Relaxed structures: Fd-3m HfMo2(111) on P63/mmc Ru(0001)

1 cell of HfMo2(111) on 4 of Ru(0001), with [1-10] along [11-20]; the film is strained by +1.3% and +1.3% in the plane and −1.3% along its normal. The learned potential PET-MAD placed the film on the substrate, for up to three pairs of terminations. DFT then relaxed up to 6 Å on each side of the interface, with the rest of the substrate held and the rest of the film rigid, and the same atoms of each slab alone.

The interface (6 Hf, 12 Mo and 24 Ru atoms), relaxed in r2SCAN+rVV10:
42
Lattice="5.3983 0 0 -2.6992 4.6751 0 0 0 38.4" pbc="T T F"
Ru 0.001 1.557 7.368
Ru 2.7 1.557 7.368
Ru -1.349 3.895 7.368
Ru 1.35 3.895 7.368
Ru 1.35 0.779 9.42
Ru 4.049 0.779 9.42
Ru 0 3.117 9.42
Ru 2.699 3.117 9.42
Ru -0.001 1.557 11.571
Ru 2.699 1.557 11.571
Ru -1.35 3.895 11.571
Ru 1.349 3.895 11.571
Ru 1.338 0.784 13.723
Ru 4.037 0.778 13.686
Ru -0.006 3.125 13.686
Ru 2.685 3.123 13.691
Ru -0.025 1.571 15.828
Ru 2.713 1.574 15.832
Ru -1.358 3.874 15.831
Ru 1.344 3.897 15.804
Ru 1.338 0.784 17.884
Ru 4.041 0.753 17.949
Ru 0.017 3.134 17.949
Ru 2.648 3.145 17.969
Mo -0.021 1.568 20.097
Mo 2.756 1.559 20.096
Mo -1.324 3.843 20.096
Hf 1.366 3.883 21.586
Mo 1.369 0.765 22.21
Hf -1.333 2.325 22.745
Mo 1.369 2.327 24.316
Mo -2.683 4.658 24.316
Mo 0.027 4.657 24.32
Hf -1.328 2.322 25.94
Mo 1.372 3.879 26.478
Hf 1.374 0.767 26.989
Mo 4.074 0.759 28.598
Mo 0.028 3.102 28.598
Mo 2.724 3.102 28.596
Hf 1.378 0.768 30.165
Mo -1.326 2.319 30.661
Hf 1.372 3.887 31.073

The strained slab of Fd-3m HfMo2(111) alone (6 Hf and 12 Mo atoms), relaxed in r2SCAN+rVV10:
18
Lattice="5.3983 0 0 -2.6992 4.6751 0 0 0 24" pbc="T T F"
Mo -0.146 1.633 6.384
Mo 2.751 1.523 6.531
Mo -1.293 3.853 6.531
Hf 1.339 3.894 7.955
Mo 1.329 0.783 8.527
Hf 4.031 2.34 9.075
Mo 1.334 2.344 10.673
Mo -0.01 4.673 10.675
Mo 2.679 4.673 10.673
Hf 4.034 2.338 12.304
Mo 1.336 3.896 12.842
Hf 1.337 0.783 13.353
Mo 4.038 0.776 14.961
Mo -0.009 3.119 14.961
Mo 2.688 3.119 14.96
Hf 1.342 0.784 16.529
Mo 4.036 2.335 17.025
Hf 1.335 3.903 17.437

The interface (6 Hf, 12 Mo and 24 Ru atoms), relaxed in r2SCAN+rVV10:
42
Lattice="5.3983 0 0 -2.6992 4.6751 0 0 0 38.4" pbc="T T F"
Ru 0.001 1.557 7.477
Ru 2.7 1.557 7.477
Ru -1.349 3.895 7.477
Ru 1.35 3.895 7.477
Ru 1.35 0.779 9.53
Ru 4.049 0.779 9.53
Ru 0 3.117 9.53
Ru 2.699 3.117 9.53
Ru -0.001 1.557 11.681
Ru 2.699 1.557 11.681
Ru -1.35 3.895 11.681
Ru 1.349 3.895 11.681
Ru 1.325 0.791 13.809
Ru 4.058 0.789 13.812
Ru -0.006 3.1 13.812
Ru 2.693 3.118 13.807
Ru 2.7 1.486 15.882
Ru -1.289 3.927 15.882
Ru 1.279 3.933 15.887
Ru -0.006 1.559 15.994
Ru 2.69 3.118 17.739
Ru 1.393 0.748 18.233
Ru 3.974 0.747 18.268
Ru -0.014 3.188 18.268
Hf 2.661 3.123 20.131
Mo -0.028 1.562 20.311
Hf 2.666 0.005 20.883
Mo 5.367 0.017 22.564
Mo 1.307 2.335 22.564
Mo 4.032 2.334 22.574
Hf -0.024 4.675 24.168
Mo 2.676 3.116 24.708
Hf -0.024 1.557 25.252
Mo 2.677 1.558 26.85
Mo -1.373 3.893 26.851
Mo 1.33 3.89 26.853
Hf -0.024 1.554 28.44
Mo 2.678 0 28.96
Hf 2.675 3.116 29.553
Mo 1.292 0.79 30.977
Mo 4.066 0.809 30.985
Mo -0.015 3.071 30.98

The strained slab of Fd-3m HfMo2(111) alone (6 Hf and 12 Mo atoms), relaxed in r2SCAN+rVV10:
18
Lattice="5.3983 0 0 -2.6992 4.6751 0 0 0 24" pbc="T T F"
Hf 2.678 3.097 6.548
Mo -0.047 1.554 7.017
Hf -0.04 4.667 7.508
Mo 1.319 2.329 9.03
Mo 4.011 2.328 9.031
Mo 2.664 4.658 9.03
Hf -0.033 4.662 10.644
Mo 2.667 3.103 11.146
Hf -0.033 1.546 11.705
Mo 2.668 1.546 13.303
Mo -1.382 3.881 13.304
Mo 1.321 3.878 13.306
Hf -0.033 1.542 14.893
Mo -0.03 4.663 15.413
Hf 2.666 3.104 16.006
Mo 1.283 0.778 17.43
Mo 4.057 0.797 17.438
Mo -0.024 3.059 17.433

The interface (6 Hf, 12 Mo and 24 Ru atoms), relaxed in r2SCAN+rVV10:
42
Lattice="5.3983 0 0 -2.6992 4.6751 0 0 0 38.4" pbc="T T F"
Ru 0.001 1.557 7.324
Ru 2.7 1.557 7.324
Ru -1.349 3.895 7.324
Ru 1.35 3.895 7.324
Ru 1.35 0.779 9.376
Ru 4.049 0.779 9.376
Ru 0 3.117 9.376
Ru 2.699 3.117 9.376
Ru -0.001 1.557 11.527
Ru 2.699 1.557 11.527
Ru -1.35 3.895 11.527
Ru 1.349 3.895 11.527
Ru 1.336 0.779 13.654
Ru 4.048 0.778 13.657
Ru -0.011 3.121 13.651
Ru 2.691 3.127 13.654
Ru -0.005 1.609 15.759
Ru 2.696 1.558 15.789
Ru -1.314 3.873 15.762
Ru 1.302 3.872 15.759
Ru 1.242 0.732 17.833
Ru 4.13 0.731 17.83
Ru 2.685 3.231 17.833
Ru -0.014 3.123 18.348
Hf 2.691 1.561 19.662
Mo -0.004 1.518 20.589
Mo -1.381 3.912 20.597
Mo 1.381 3.916 20.589
Hf 2.706 1.552 22.446
Mo 0.005 3.111 22.776
Hf -2.694 4.67 23.325
Mo -1.343 2.332 24.97
Mo 1.356 2.333 24.971
Mo 0.004 4.669 24.97
Hf -2.692 4.672 26.565
Mo 2.708 1.554 27.119
Hf 0.008 3.115 27.632
Mo 1.373 0.787 29.256
Mo 4.047 0.787 29.254
Mo 2.709 3.099 29.256
Hf 0.011 3.127 30.694
Mo 0.006 0.005 31.146

The strained slab of Fd-3m HfMo2(111) alone (6 Hf and 12 Mo atoms), relaxed in r2SCAN+rVV10:
18
Lattice="5.3983 0 0 -2.6992 4.6751 0 0 0 25.6" pbc="T T F"
Hf 2.701 1.557 6.899
Mo 0.007 1.506 8.24
Mo -1.375 3.905 8.226
Mo 1.394 3.908 8.245
Hf 2.712 1.543 9.869
Mo 0.019 3.098 10.371
Hf -2.686 4.66 10.908
Mo -1.338 2.323 12.52
Mo 1.362 2.324 12.52
Mo 0.01 4.659 12.519
Hf -2.687 4.663 14.114
Mo 2.713 1.544 14.668
Hf 0.014 3.106 15.181
Mo 1.379 0.777 16.805
Mo 4.053 0.777 16.803
Mo 2.715 3.089 16.805
Hf 0.017 3.118 18.243
Mo -2.688 4.67 18.696
